Relaxed structures from a DFT study of gaseous Mo(OEt); name: ethoxomolybdenum

They can include metastable forms and fragments. An ion may have rearranged or come apart. Learned potentials proposed many of the starting structures.

The neutral form of Mo(OEt) (2 C, 5 H, 1 Mo and 1 O atoms, sextet), relaxed in ωB97X-D3(BJ):
9
pbc="F F F"
Mo 0.125 -1.022 2.607
C 0.486 0.711 -0.437
C -0.534 -0.405 -0.253
O -0.144 -1.33 0.735
H 0.184 1.384 -1.246
H 1.465 0.291 -0.679
H 0.583 1.303 0.479
H -1.517 0.025 -0.013
H -0.649 -0.957 -1.194

The cation of Mo(OEt) (2 C, 5 H, 1 Mo and 1 O atoms, charge +1, quintet), relaxed in ωB97X-D3(BJ):
9
pbc="F F F"
Mo 0.083 -1.207 2.43
C 0.404 0.812 -0.22
C -0.407 -0.44 -0.458
O -0.497 -1.263 0.731
H 0.449 1.398 -1.14
H 1.432 0.57 0.066
H -0.054 1.441 0.549
H -1.441 -0.225 -0.737
H 0.031 -1.087 -1.221

The anion of Mo(OEt) (2 C, 5 H, 1 Mo and 1 O atoms, charge -1, quintet), relaxed in ωB97X-D3(BJ):
9
pbc="F F F"
Mo -0.145 -1.136 2.678
C 0.496 0.735 -0.489
C -0.479 -0.41 -0.21
O 0.022 -1.317 0.719
H 0.104 1.412 -1.259
H 1.456 0.334 -0.826
H 0.671 1.305 0.428
H -1.442 0.019 0.115
H -0.682 -0.941 -1.156
